Relaxed structures from a DFT study of these cases:
- an O vacancy with added H near the interface of amorphous SiO2 on amorphous InGaZnO4
- an O vacancy near the interface of amorphous SiO2 on amorphous InGaZnO4

They can include metastable forms and reference structures, such as a clean host or a free molecule. Learned potentials proposed many of the starting structures, and made any amorphous part.

A periodic cell (Ga20HIn20O149Si35Zn20, charge +2, net moment 1 μB), relaxed in r2SCAN:
245
Lattice="11 0 0 0 11 0 0 0 26.3236" pbc="T T T"
Si 9.355 10.107 0.107
O 7.659 9.968 0.186
O 4.734 10.271 0.191
O 6.738 1.891 0.419
O 9.782 0.562 0.54
O 1.586 7.46 0.539
Zn 8.851 2.161 0.618
O 4.671 3.746 0.609
Zn 0.479 5.785 0.58
Ga 6.312 0.152 0.748
O 2.175 2.494 0.77
In 5.436 5.797 0.933
O 2.064 10.392 0.853
O 9.574 6.016 1.022
O 10.049 9.034 1.149
O 6.655 7.486 1.181
In 8.661 7.593 1.878
Ga 0.953 8.757 1.867
Zn 3.047 3.871 1.981
In 1.91 1.003 2.226
O 9.096 3.237 2.212
O 1.115 4.744 2.209
O 6.103 10.816 2.529
Zn 4.657 9.401 2.644
O 4.339 5.417 2.701
O 2.766 8.466 2.828
Ga 10.744 3.624 2.869
O 0.019 7.52 3.1
O 6.055 2.844 3.225
O 0.762 10.253 3.203
O 3.537 10.951 3.345
O 0.517 2.047 3.395
Zn 7.906 2.461 3.465
O 3.21 2.568 3.501
Zn 3.724 7.01 3.737
O 8.201 8.555 3.674
Ga 5.586 4.519 3.794
O 7.048 5.638 3.912
Zn 0.869 5.946 3.86
Zn 7.446 10.297 3.877
In 5.064 1.213 4.042
Ga 2.306 9.813 4.139
O 8.587 0.838 4.283
O 5.176 8.26 4.26
O 10.425 4.563 4.506
In 10.684 0.617 4.686
Zn 6.872 7.425 4.827
In 10.001 8.205 4.791
O 2.458 6.186 4.972
Ga 2.595 2.231 5.205
In 8.458 4.941 5.322
O 6.213 10.908 5.329
O 1.781 0.598 5.476
O 4.822 4.611 5.476
O 7.335 3.173 5.658
O 2.695 9.046 5.729
O 10.422 9.893 5.83
O 8.624 6.956 5.862
O 4.293 1.904 6.004
Zn 5.061 9.35 5.969
O 0.232 7.047 6.131
O 10.15 1.896 6.318
O 1.915 3.588 6.336
Zn 10.906 3.686 6.291
Ga 3.202 5.006 6.277
In 7.954 1.211 6.386
Ga 1.953 7.543 6.502
Ga 5.682 3.478 6.724
O 6.182 7.95 6.967
O 9.454 4.769 7.287
In 2.061 10.521 7.287
O 3.175 6.449 7.462
Ga 9.979 6.646 7.474
O 4.263 10.147 7.63
O 6.195 1.844 7.682
Zn 9.983 9.879 7.722
O 8.059 10.562 7.729
Ga 4.587 0.963 7.752
O 6.513 4.85 7.823
O 4.04 3.978 7.927
Ga 7.477 8.795 7.971
Zn 5.306 6.577 8.094
O 1.61 8.632 8.17
Zn 10.469 1.704 8.302
O 9.2 8.13 8.303
O 2.834 1.313 8.407
O 0.372 0.013 8.458
O 8.587 2.197 8.475
Ga 2.46 3.123 8.468
Ga 8.028 3.999 8.568
O 0.634 3.264 8.827
O 0.36 6.14 8.75
Ga 7.008 1.344 9.427
In 2.168 7.024 9.416
O 4.271 7.515 9.621
O 5.152 0.66 9.746
Zn 5.139 4.078 9.713
Ga 10.762 4.676 9.679
O 6.795 8.938 9.702
In 4.759 9.564 9.8
O 8.924 4.953 9.905
O 6.793 3.157 10.019
Zn 0.935 9.7 9.976
O 3.32 3.235 10.291
O 6.077 5.814 10.553
O 2.854 10.13 10.729
O 10.248 10.288 10.745
In 3.135 1.188 10.787
H 3.11 5.815 10.755
O 7.773 0.659 10.993
In 8.347 9.499 10.968
O 1.33 8.068 11.111
Ga 7.854 5.821 11.184
O 0.55 5.023 11.309
O 9.848 2.613 11.403
Ga 4.755 6.783 11.369
Zn 2.428 4.393 11.504
Ga 10.483 0.893 11.639
O 8.842 7.304 11.661
O 1.244 1.481 11.812
In 7.837 2.696 11.861
O 4.766 8.54 12.063
In 0.126 6.912 12.357
O 5.729 2.587 12.489
O 7.632 4.679 12.616
Zn 10.813 3.817 12.683
In 2.675 9.004 12.722
O 3.588 1.06 12.908
O 7.543 9.438 12.914
O 4.458 5.762 13.007
O 9.907 0.08 13.285
O 2.318 4.292 13.401
O 2.144 6.988 13.432
Si 5.031 1.466 13.488
Zn 7.895 0.219 13.614
O 10.265 5.494 13.641
Zn 8.475 7.839 13.599
O 10.382 8.428 13.621
Ga 5.729 9.181 13.599
O 5.898 0.136 13.691
In 5.937 4.382 13.809
O 1.317 10.268 13.8
In 1.714 1.513 13.899
Si 3.008 5.682 13.9
O 8.204 2.091 13.98
Si 10.747 9.924 14.094
O 10.877 2.595 14.168
O 6.544 7.692 14.438
O 4.016 9.249 14.515
O 5.014 2.619 14.65
Si 9.448 2.523 14.961
Si 9.759 5.443 15.177
O 8.622 6.631 15.351
O 9.086 4.013 15.486
O 6.344 5.243 15.549
O 3.431 5.653 15.458
O 10.242 10.044 15.632
Si 6.973 6.691 15.656
O 2.379 1.848 15.754
Si 4.01 9.632 16.121
O 9.634 1.534 16.213
O 0.001 5.687 16.152
O 5.313 10.572 16.299
O 7.827 10.724 16.529
O 2.689 10.405 16.619
Si 9.425 10.993 16.66
O 4.374 3.685 16.976
Si 3.577 5.081 16.984
Si 2.479 0.964 17.089
O 6.668 7.321 17.1
O 4.236 8.355 17.057
Si 6.444 0.157 17.284
O 6.249 1.763 17.372
O 2.077 4.897 17.577
Si 0.564 5.472 17.646
Si 4.918 2.519 17.944
Si 5.255 7.431 17.908
O 1.161 1.089 18.005
O 3.736 1.411 18.023
O 4.453 6.033 17.969
O 9.934 10.737 18.157
O 0.566 6.949 18.305
O 10.595 4.487 18.492
O 6.374 10.53 18.769
Si 10.935 0.723 18.981
O 10.047 2.031 19.323
O 5.697 8.051 19.34
O 5.31 3.13 19.389
O 2.579 8.019 19.664
Si 10.346 3.542 19.788
Si 1.106 7.345 19.763
Si 5.802 9.576 19.94
O 0.468 0.016 20.318
O 3.123 4.103 20.431
O 4.274 9.917 20.361
O 0.118 8.406 20.478
O 1.222 6.005 20.65
O 0.678 3.464 20.693
Si 4.698 3.885 20.669
O 9.131 4.106 20.723
O 5.318 5.37 20.892
Si 3.294 8.763 20.923
Si 1.754 4.564 21.127
Si 0.6 9.736 21.285
O 6.662 9.74 21.29
O 4.054 7.627 21.806
O 2.131 9.496 21.773
O 4.948 3.018 22.009
Si 5.042 6.387 22.121
Si 8.828 3.96 22.306
O 6.493 6.966 22.498
O 7.527 3.045 22.558
O 10.731 9.957 22.605
O 1.936 4.661 22.724
Si 6.68 10.363 22.808
O 6.02 0.839 22.856
O 8.92 8.063 22.883
Si 6.086 2.435 22.994
O 10.163 3.4 23.03
O 8.568 5.411 23.058
O 8.25 10.609 23.148
Si 7.89 6.889 23.26
O 4.398 5.518 23.361
Si 9.416 9.533 23.4
Si 2.943 5.021 23.919
O 5.994 9.399 23.892
O 5.757 2.874 24.528
Si 10.586 3.413 24.597
O 2.383 6.316 24.741
O 2.986 3.669 24.833
O 0.75 2.323 24.86
O 7.631 6.942 24.877
O 9.765 9.528 24.975
O 2.854 9.065 25.114
O 3.003 0.892 25.197
O 10.925 4.905 25.195
O 9.148 3.154 25.349
Si 2.258 2.345 25.468
In 8.734 5.255 25.648
Si 2.779 7.544 25.72
In 6.204 8.44 25.65
Si 3.151 10.441 25.953
Si 5.957 3.204 26.095
O 4.335 7.257 26.196
O 6.893 4.544 26.313

A periodic cell (Ga20HIn20O149Si35Zn20, charge +1), relaxed in r2SCAN:
245
Lattice="11 0 0 0 11 0 0 0 26.3236" pbc="T T T"
O 6.889 4.578 0.012
Si 9.324 10.138 0.051
O 4.715 10.34 0.078
O 7.635 10.041 0.195
O 9.814 0.61 0.313
O 6.707 1.941 0.418
Zn 0.508 5.85 0.432
Zn 8.838 2.167 0.479
O 4.626 3.826 0.531
O 1.585 7.543 0.535
Ga 6.249 0.201 0.704
O 2.103 2.56 0.651
O 2.072 10.466 0.809
In 5.442 5.849 0.934
O 9.626 6.1 0.936
O 6.727 7.485 1.114
O 10.043 9.135 1.13
Zn 2.983 3.948 1.866
In 8.726 7.637 1.863
Ga 0.899 8.861 1.858
O 9.03 3.365 1.97
In 1.825 1.102 2.138
O 1.063 4.832 2.091
O 5.982 10.887 2.478
O 4.253 5.514 2.642
Ga 10.63 3.755 2.731
Zn 4.521 9.52 2.671
O 2.633 8.592 2.869
O 5.921 2.993 3.103
O 10.874 7.656 3.103
O 0.648 10.4 3.114
Zn 7.789 2.709 3.237
O 0.4 2.178 3.259
O 3.104 2.6 3.31
O 3.454 0.034 3.383
O 8.111 8.706 3.537
Zn 3.609 7.086 3.645
Zn 0.713 6.02 3.702
Zn 7.463 10.489 3.744
Ga 5.492 4.633 3.79
O 6.98 5.719 3.779
In 4.995 1.345 3.958
O 8.468 1.111 4.07
O 5.056 8.349 4.249
Ga 2.14 10.005 4.161
O 10.218 4.732 4.316
In 10.517 0.799 4.574
Zn 6.798 7.535 4.572
O 2.291 6.268 4.837
In 9.836 8.356 4.806
Ga 2.428 2.336 5.022
O 6.252 0.088 5.235
O 1.587 0.718 5.359
O 4.719 4.833 5.449
In 8.3 5.092 5.375
O 7.139 3.345 5.551
O 9.839 10.173 5.715
O 4.136 2.055 5.807
O 8.382 7.138 5.774
O 2.122 9.195 5.759
O 1.681 3.762 5.897
Zn 5.203 9.521 5.878
Zn 10.77 3.869 6.12
O 9.977 2.085 6.204
Ga 3.024 5 6.233
O 0.055 7.322 6.215
Ga 1.854 7.495 6.228
In 7.826 1.414 6.262
Ga 5.537 3.652 6.725
O 5.969 8.151 7.104
O 9.479 4.968 7.178
O 4.042 10.372 7.199
O 3.013 6.573 7.319
In 1.776 10.712 7.263
Ga 4.391 1.156 7.543
Ga 9.866 6.787 7.54
O 6.021 1.989 7.571
O 3.801 4.049 7.733
O 6.47 4.982 7.742
Zn 9.672 10.126 7.667
Zn 5.179 6.513 7.889
O 7.661 10.713 7.879
Ga 7.292 8.856 8.127
Zn 10.369 1.963 8.222
O 9.066 8.327 8.245
O 0.081 0.178 8.33
O 2.711 1.434 8.3
O 8.419 2.289 8.363
O 2.012 8.991 8.638
Ga 2.546 3.214 8.798
Ga 7.668 3.968 8.787
O 0.66 3.401 8.851
O 0.165 6.416 8.87
Ga 6.916 1.11 9.176
In 4.07 9.606 9.214
In 2.19 6.929 9.419
O 5.042 0.493 9.501
O 4.375 7.539 9.472
Ga 10.73 4.815 9.632
O 8.879 4.869 9.885
H 2.574 5.28 9.936
O 6.86 8.684 9.946
O 6.606 3.075 10.071
Zn 1.075 9.635 10.26
O 3.389 3.144 10.534
O 7.698 0.42 10.724
O 6.258 5.813 10.798
Ga 5.665 7.52 10.81
O 10.43 10.287 10.892
O 2.97 10.171 10.977
In 8.511 9.454 11.054
In 3.635 1.123 11.153
Zn 5.166 4.062 11.155
O 1.536 7.936 11.257
O 9.755 2.351 11.433
O 0.362 4.871 11.392
Ga 8.016 5.666 11.357
Zn 1.824 3.615 11.652
O 8.927 7.202 11.732
In 7.706 2.254 11.752
Ga 10.716 0.852 11.866
O 1.425 1.627 11.95
O 4.98 8.443 12.211
O 5.613 2.129 12.263
Zn 10.131 3.836 12.644
O 7.844 4.287 12.621
In 0.459 6.716 12.556
In 2.925 8.789 12.818
O 4.713 4.933 13.022
O 7.795 9.407 13.021
O 3.64 0.952 13.322
O 2.509 6.583 13.331
O 2.347 3.937 13.511
O 10.112 10.99 13.458
Zn 8.69 7.75 13.643
Si 5.18 1.35 13.672
O 10.184 5.501 13.72
O 10.578 8.277 13.716
Ga 5.936 9.091 13.675
Si 3.302 5.23 13.838
O 1.529 10.038 13.813
O 6.057 10.992 13.775
Zn 8.059 0.065 14.001
In 1.878 1.881 14.105
O 8.247 1.985 14.102
O 10.851 2.649 14.093
In 6.332 4.047 14.162
Si 10.987 9.783 14.173
O 6.815 7.604 14.476
O 4.213 9.064 14.617
O 5.394 2.386 14.851
Si 9.532 2.459 15.014
Si 9.848 5.374 15.3
O 3.622 5.399 15.427
O 9.14 3.942 15.584
O 8.811 6.59 15.648
O 6.53 5.239 15.733
O 10.455 9.912 15.727
Si 7.159 6.684 15.779
O 2.135 1.938 16.079
O 0.22 5.537 16.101
O 9.859 1.45 16.227
Si 4.135 9.597 16.161
O 5.457 10.514 16.338
O 7.987 10.71 16.433
O 2.819 10.439 16.538
Si 9.607 10.912 16.669
Si 3.744 4.99 16.993
O 4.521 3.599 17.093
O 6.744 7.433 17.137
Si 2.538 0.902 17.221
O 4.281 8.397 17.218
Si 6.611 0.082 17.286
O 6.413 1.671 17.508
O 2.246 4.895 17.626
Si 0.731 5.444 17.623
O 4.602 6 17.938
Si 5.049 2.414 18.024
Si 5.338 7.426 17.954
O 3.866 1.31 18.076
O 0.662 6.955 18.216
O 9.976 10.685 18.209
O 1.35 0.785 18.309
O 10.71 4.5 18.458
O 6.608 10.367 18.734
Si 10.955 0.654 19.081
O 10.14 2.04 19.23
O 5.783 7.966 19.425
O 5.399 3.025 19.487
O 2.647 8.079 19.575
Si 10.397 3.545 19.726
Si 1.196 7.367 19.674
Si 5.934 9.519 19.931
O 4.402 9.925 20.294
O 3.139 4.001 20.424
O 0.207 8.395 20.437
O 0.22 0.03 20.535
O 1.346 6.01 20.526
O 9.128 4.087 20.6
O 0.681 3.492 20.695
Si 4.712 3.826 20.695
Si 3.362 8.815 20.834
O 5.284 5.335 20.889
Si 1.792 4.572 21.083
Si 0.631 9.695 21.328
O 6.761 9.748 21.286
O 4.035 7.645 21.749
O 2.214 9.596 21.658
O 4.918 3 22.068
Si 5.02 6.405 22.073
Si 8.813 3.977 22.185
O 6.466 7 22.422
O 7.518 3.061 22.456
O 1.939 4.77 22.676
O 10.889 9.723 22.744
O 8.892 8.049 22.796
Si 6.805 10.387 22.788
O 6.114 0.845 22.873
O 10.147 3.433 22.915
O 8.542 5.427 22.899
Si 6.117 2.445 22.989
O 8.395 10.632 23.061
Si 7.863 6.878 23.175
O 4.393 5.583 23.352
Si 9.453 9.459 23.382
Si 2.939 5.073 23.892
O 6.145 9.414 23.876
O 5.814 2.914 24.515
Si 10.551 3.459 24.482
O 0.717 2.368 24.729
O 2.979 3.684 24.738
O 2.387 6.33 24.784
O 7.611 6.9 24.791
O 9.649 9.391 24.976
O 2.955 0.927 25.099
O 10.894 4.945 25.089
O 2.831 9.104 25.067
O 9.106 3.202 25.221
Si 2.213 2.381 25.362
In 8.717 5.275 25.641
In 6.257 8.454 25.63
Si 2.784 7.602 25.721
Si 3.129 10.496 25.885
Si 5.942 3.259 26.084
O 4.342 7.336 26.202

A periodic cell (Ga20HIn20O149Si35Zn20, charge +3), relaxed in r2SCAN:
245
Lattice="11 0 0 0 11 0 0 0 26.3236" pbc="T T T"
Si 9.316 10.083 0.109
O 4.72 10.261 0.129
O 7.623 9.966 0.213
O 9.793 0.532 0.508
O 6.731 1.883 0.458
Zn 8.855 2.12 0.535
Zn 0.464 5.786 0.525
O 1.554 7.47 0.523
O 4.652 3.729 0.605
Ga 6.265 0.143 0.747
O 2.138 2.507 0.737
O 2.055 10.395 0.838
In 5.399 5.785 0.9
O 9.562 6.01 0.987
O 6.62 7.466 1.153
O 10.009 9.02 1.159
In 8.616 7.564 1.846
Ga 0.897 8.753 1.852
Zn 3.018 3.865 1.955
O 9.079 3.256 2.091
In 1.862 1.015 2.181
O 1.087 4.759 2.177
O 6.01 10.81 2.522
Zn 4.57 9.409 2.648
O 4.29 5.424 2.68
Ga 10.692 3.655 2.811
O 2.684 8.471 2.838
O 10.957 7.538 3.109
O 5.978 2.852 3.216
O 0.677 10.261 3.18
Zn 7.828 2.501 3.268
O 3.463 10.951 3.348
O 0.473 2.08 3.361
O 3.156 2.542 3.451
O 8.119 8.545 3.626
Zn 3.658 7.002 3.699
Ga 5.529 4.527 3.791
Zn 0.818 5.956 3.792
Zn 7.399 10.307 3.824
O 6.99 5.654 3.888
In 4.99 1.22 4.045
O 8.484 0.91 4.149
Ga 2.218 9.842 4.133
O 5.092 8.263 4.268
O 10.312 4.633 4.419
In 10.569 0.635 4.587
Zn 6.801 7.44 4.752
In 9.908 8.239 4.764
O 2.37 6.219 4.969
Ga 2.449 2.202 5.127
In 8.369 4.973 5.337
O 6.193 10.908 5.316
O 1.62 0.565 5.45
O 4.742 4.604 5.456
O 7.244 3.233 5.664
O 2.612 9.094 5.735
O 9.978 10.005 5.768
O 8.543 6.999 5.888
O 4.098 1.777 5.968
Zn 5.016 9.356 5.96
O 1.766 3.61 6.135
O 10.072 1.934 6.214
Zn 10.82 3.725 6.152
Ga 3.09 4.952 6.242
O 0.154 7.223 6.182
In 7.886 1.254 6.253
Ga 1.927 7.546 6.418
Ga 5.622 3.559 6.777
O 6.052 7.953 7.024
O 9.453 4.816 7.277
In 1.998 10.575 7.283
O 3.108 6.476 7.434
Ga 9.888 6.713 7.46
O 6.097 1.858 7.578
O 4.2 10.12 7.644
Ga 4.515 0.952 7.694
Zn 9.842 9.982 7.686
O 3.901 4.008 7.786
O 6.513 4.936 7.759
O 7.812 10.649 7.85
Zn 5.207 6.434 8.013
Ga 7.359 8.786 7.997
Zn 10.471 1.793 8.189
O 1.631 8.715 8.241
O 8.57 2.219 8.336
O 9.12 8.226 8.333
O 0.267 0.048 8.416
O 2.82 1.316 8.513
Ga 7.946 3.996 8.542
Ga 2.534 3.143 8.609
O 0.291 6.219 8.763
O 0.698 3.283 8.866
Ga 7.064 1.146 9.136
In 2.134 7.024 9.333
Ga 10.749 4.698 9.606
O 5.164 0.585 9.704
O 4.217 7.194 9.791
O 6.725 8.762 9.761
In 4.724 9.48 9.758
O 6.799 3.06 9.868
O 8.92 4.896 9.881
Zn 0.977 9.647 9.936
O 3.357 3.301 10.429
O 7.815 0.475 10.71
Zn 5.257 3.789 10.724
In 3.316 1.129 10.815
O 2.888 10.092 10.779
In 8.422 9.427 10.873
O 10.404 10.186 10.886
O 6.215 5.614 11.01
O 1.45 7.956 11.118
O 9.888 2.421 11.319
O 0.46 4.952 11.317
Ga 8.04 5.65 11.347
Ga 5.003 6.859 11.463
In 7.853 2.389 11.562
Ga 10.682 0.827 11.696
Zn 1.896 3.697 11.666
O 1.391 1.658 11.832
O 8.937 7.206 11.754
O 4.86 8.591 12.055
O 5.872 2.622 12.346
In 0.174 6.89 12.368
Zn 10.247 3.884 12.613
O 8.159 4.275 12.602
In 2.708 8.95 12.752
O 7.666 9.452 12.83
O 3.69 1.26 12.957
O 4.399 5.883 13.06
O 10.009 0.144 13.359
O 6.027 0.212 13.481
Si 5.185 1.607 13.474
O 2.4 4.148 13.468
O 2.09 6.901 13.478
Ga 5.801 9.34 13.538
Zn 8.6 7.956 13.644
O 10.498 8.472 13.649
O 10.316 5.546 13.718
H 5.21 5.772 13.716
O 1.423 10.334 13.744
Zn 8.012 0.134 13.754
Si 2.949 5.596 13.946
In 1.88 1.795 13.983
O 10.906 2.734 14.114
Si 10.884 9.97 14.12
O 8.287 2.013 14.168
In 6.908 3.674 14.339
O 4.078 9.339 14.445
O 6.245 5.552 14.69
O 6.664 8.115 14.664
O 5.335 2.456 14.813
Si 9.609 2.506 15.033
Si 9.752 5.474 15.211
O 8.571 6.614 15.334
O 8.993 4.015 15.454
O 3.377 5.618 15.5
Si 6.916 6.775 15.506
O 10.38 10.077 15.664
O 2.173 1.928 15.93
Si 4.122 9.705 16.057
O 10.946 5.644 16.224
O 5.432 10.649 16.2
O 9.882 1.58 16.299
O 7.952 10.854 16.436
O 2.805 10.458 16.581
Si 9.559 0.025 16.689
O 4.399 8.394 16.931
O 4.487 3.78 17.041
Si 3.504 5.053 17.035
O 6.53 6.843 17.046
Si 6.542 0.215 17.223
Si 2.503 0.966 17.165
O 6.349 1.817 17.395
O 2.008 4.75 17.583
Si 0.543 5.43 17.708
Si 5.211 7.366 17.872
O 3.816 1.444 17.998
Si 4.992 2.548 17.959
O 4.203 6.122 18.035
O 1.28 0.929 18.21
O 9.971 10.712 18.195
O 0.629 6.928 18.3
O 10.519 4.5 18.533
O 6.485 10.502 18.667
Si 10.952 0.68 19.081
O 5.788 8.038 19.226
O 10.07 2.016 19.308
O 5.379 3.099 19.427
O 2.633 8.076 19.603
Si 1.196 7.342 19.748
Si 10.31 3.524 19.813
Si 5.89 9.56 19.846
O 4.363 9.923 20.25
O 3.119 3.944 20.423
O 0.325 0.001 20.477
O 0.205 8.365 20.508
O 1.378 5.983 20.586
O 0.648 3.48 20.699
Si 4.7 3.829 20.691
O 9.076 4.063 20.726
O 5.24 5.348 20.871
Si 3.363 8.81 20.86
Si 1.786 4.52 21.108
O 6.729 9.715 21.209
Si 0.646 9.69 21.351
O 4.101 7.664 21.747
O 2.222 9.566 21.715
O 4.958 2.992 22.045
Si 5.03 6.388 22.092
Si 8.811 3.928 22.317
O 6.506 6.916 22.434
O 7.528 3.004 22.592
O 1.945 4.653 22.702
O 10.857 9.781 22.734
Si 6.761 10.326 22.737
O 6.067 0.787 22.82
O 8.923 8.006 22.865
Si 6.095 2.379 23.01
O 10.172 3.385 22.994
O 8.344 10.576 23.035
O 8.554 5.373 23.077
Si 7.872 6.857 23.248
O 4.381 5.555 23.353
Si 9.444 9.459 23.399
O 6.105 9.346 23.826
Si 2.932 5.032 23.907
O 5.745 2.786 24.549
Si 10.582 3.403 24.562
O 2.349 6.317 24.728
O 0.746 2.315 24.821
O 2.983 3.679 24.819
O 7.588 6.914 24.858
O 9.677 9.454 24.991
O 2.819 9.068 25.087
O 2.99 0.897 25.176
O 10.911 4.891 25.167
O 9.133 3.139 25.292
Si 2.248 2.351 25.438
In 8.711 5.231 25.624
In 6.186 8.437 25.623
Si 2.747 7.55 25.701
Si 3.128 10.443 25.924
Si 5.942 3.179 26.102
O 4.302 7.262 26.178
O 6.869 4.525 26.293

A periodic cell (Ga20HIn20O149Si35Zn20, charge +3), relaxed in r2SCAN:
245
Lattice="11 0 0 0 11 0 0 0 26.3236" pbc="T T T"
O 6.902 4.539 0
Si 9.331 10.085 0.107
O 7.638 9.983 0.229
O 4.721 10.271 0.153
Zn 8.899 2.116 0.444
O 9.829 0.53 0.498
O 6.754 1.895 0.472
Zn 0.481 5.793 0.517
O 1.576 7.469 0.527
O 4.682 3.733 0.616
O 2.148 2.515 0.738
Ga 6.27 0.151 0.756
O 2.051 10.394 0.834
In 5.425 5.79 0.938
O 9.581 6.014 0.984
O 6.658 7.464 1.142
O 10.027 9.025 1.152
In 8.646 7.57 1.849
Ga 0.904 8.76 1.849
O 9.121 3.251 2.013
Zn 3.026 3.87 1.964
In 1.838 1.016 2.169
O 1.094 4.765 2.179
O 5.997 10.848 2.538
O 4.289 5.429 2.708
Zn 4.547 9.446 2.651
Ga 10.702 3.657 2.797
O 2.667 8.493 2.851
Zn 7.82 2.482 3.099
O 10.938 7.539 3.099
O 0.65 10.271 3.175
O 6.007 2.877 3.325
O 0.478 2.088 3.378
O 3.433 10.978 3.353
O 3.161 2.573 3.478
O 8.11 8.585 3.606
Zn 3.645 7.026 3.71
Zn 0.803 5.962 3.792
Zn 7.394 10.347 3.839
Ga 5.511 4.552 3.854
O 6.978 5.671 3.87
O 8.446 0.984 4.147
In 4.961 1.243 4.074
Ga 2.185 9.871 4.146
O 5.084 8.295 4.266
O 10.301 4.614 4.414
In 10.523 0.66 4.595
Zn 6.801 7.472 4.731
In 9.892 8.259 4.75
O 2.352 6.225 4.965
Ga 2.402 2.188 5.125
In 8.373 4.985 5.294
O 6.191 10.953 5.333
O 1.558 0.555 5.454
O 4.754 4.671 5.536
O 2.601 9.105 5.734
O 9.916 10.025 5.749
O 8.529 7 5.847
O 7.212 3.359 5.887
O 4.023 1.716 5.979
Zn 5.01 9.402 5.96
O 1.724 3.608 6.129
O 10.011 1.941 6.246
Zn 10.779 3.722 6.184
Ga 3.046 4.95 6.237
O 0.13 7.218 6.151
In 7.822 1.32 6.273
Ga 1.893 7.568 6.422
Ga 5.595 3.668 6.933
O 6.074 8.019 7.001
O 9.404 4.84 7.293
In 1.975 10.573 7.293
O 3.087 6.492 7.418
Ga 9.865 6.729 7.44
O 6.03 1.911 7.644
Ga 4.477 0.953 7.712
Zn 9.807 10.002 7.669
O 4.192 10.114 7.666
O 3.824 4.001 7.793
Zn 5.089 6.589 7.904
O 7.783 10.704 7.865
O 6.415 5.043 8.024
Ga 7.352 8.842 8.028
Zn 10.41 1.772 8.23
O 1.576 8.706 8.213
O 9.106 8.237 8.29
O 0.231 0.039 8.425
O 8.524 2.242 8.4
O 2.762 1.286 8.507
Ga 2.47 3.106 8.595
Ga 7.942 4.018 8.568
O 0.297 6.209 8.719
O 0.642 3.271 8.856
Ga 7.018 1.176 9.191
In 2.113 7.045 9.337
Ga 10.748 4.718 9.599
O 5.108 0.607 9.741
H 6.351 5.724 9.805
O 4.206 7.212 9.755
O 6.741 8.813 9.791
In 4.726 9.488 9.806
O 8.93 4.892 9.915
O 6.761 3.107 9.962
Zn 0.902 9.64 9.951
O 3.267 3.228 10.412
O 7.751 0.494 10.764
In 3.202 1.071 10.831
Zn 5.123 3.546 10.822
O 6.354 5.82 10.786
O 2.845 10.045 10.762
O 10.359 10.227 10.922
In 8.385 9.476 10.996
O 1.407 7.961 11.102
O 0.445 4.954 11.312
O 9.831 2.427 11.396
Ga 8.15 5.672 11.413
Ga 4.88 6.794 11.47
In 7.809 2.386 11.669
Zn 1.838 3.667 11.654
O 8.998 7.246 11.743
Ga 10.636 0.832 11.806
O 1.341 1.652 11.862
O 4.831 8.554 12.027
O 5.812 2.52 12.394
In 0.245 6.869 12.421
Zn 10.24 3.879 12.644
O 4.344 5.508 12.627
O 7.997 4.334 12.665
In 2.714 8.936 12.771
O 3.63 1.152 12.965
O 7.703 9.434 12.997
O 9.959 0.103 13.437
O 2.221 6.831 13.395
O 5.984 0.095 13.505
Si 5.127 1.471 13.497
O 2.354 4.058 13.466
Ga 5.818 9.18 13.544
O 10.28 5.53 13.702
Zn 8.63 7.86 13.65
O 10.531 8.426 13.692
O 1.412 10.3 13.723
Si 3.11 5.486 13.761
Zn 7.946 0.114 14.001
In 1.903 1.897 14.032
O 10.868 2.685 14.101
Si 10.889 9.936 14.15
O 8.224 2.056 14.207
O 6.537 7.56 14.221
In 6.736 3.654 14.415
O 4.112 9.219 14.48
O 5.234 2.319 14.835
Si 9.584 2.521 15.056
Si 9.776 5.482 15.233
O 3.581 5.541 15.308
O 8.615 6.648 15.35
O 9.081 4.024 15.52
O 6.379 5.223 15.54
Si 6.94 6.696 15.54
O 10.432 10.041 15.713
O 2.095 2.042 15.997
Si 4.088 9.701 16.061
O 0.012 5.725 16.183
O 5.47 10.542 16.204
O 9.867 1.554 16.294
O 2.79 10.57 16.414
O 7.964 10.821 16.373
Si 9.577 0.001 16.692
Si 3.666 5.072 16.878
O 6.596 7.467 16.898
O 4.467 3.691 17.006
O 4.185 8.49 17.101
Si 6.557 0.163 17.217
Si 2.486 1.004 17.151
O 6.346 1.76 17.382
O 2.156 4.936 17.465
Si 0.653 5.495 17.647
O 4.499 6.092 17.83
Si 5.25 7.508 17.825
Si 4.993 2.508 17.95
O 3.815 1.399 18.005
O 1.281 0.856 18.209
O 9.927 10.721 18.219
O 0.65 6.966 18.309
O 10.691 4.49 18.474
O 6.539 10.476 18.672
Si 10.945 0.675 19.082
O 10.107 2.043 19.277
O 5.782 8.043 19.262
O 5.393 3.088 19.407
O 2.665 8.059 19.628
Si 10.394 3.549 19.762
Si 1.215 7.35 19.762
Si 5.918 9.565 19.867
O 4.392 9.941 20.269
O 3.156 3.977 20.412
O 0.302 0.014 20.492
O 0.23 8.379 20.524
O 1.376 5.985 20.599
O 0.703 3.464 20.69
Si 4.737 3.845 20.668
O 9.155 4.113 20.666
O 5.276 5.365 20.857
Si 3.389 8.823 20.868
Si 1.819 4.527 21.107
O 6.757 9.734 21.227
Si 0.666 9.708 21.359
O 2.246 9.598 21.706
O 4.116 7.679 21.771
O 5 3.018 22.032
Si 5.055 6.401 22.081
Si 8.861 3.965 22.253
O 6.525 6.945 22.426
O 7.577 3.036 22.527
O 1.982 4.65 22.703
Si 6.795 10.356 22.748
O 6.113 0.822 22.825
O 8.944 8.033 22.844
O 10.894 9.793 22.755
Si 6.15 2.417 22.988
O 10.216 3.423 22.951
O 8.589 5.401 23.02
O 8.38 10.603 23.04
Si 7.902 6.873 23.218
O 4.417 5.559 23.346
Si 9.47 9.475 23.396
O 6.137 9.387 23.849
Si 2.973 5.032 23.904
O 5.822 2.83 24.537
Si 10.607 3.435 24.521
O 2.388 6.311 24.736
O 0.764 2.345 24.81
O 3.021 3.678 24.82
O 7.62 6.916 24.832
O 9.678 9.446 24.992
O 2.844 9.066 25.094
O 2.996 0.899 25.18
O 9.144 3.162 25.228
O 10.924 4.915 25.151
Si 2.264 2.361 25.435
In 8.729 5.247 25.614
In 6.219 8.431 25.619
Si 2.776 7.547 25.71
Si 3.136 10.445 25.928
Si 5.976 3.199 26.101
O 4.329 7.265 26.199
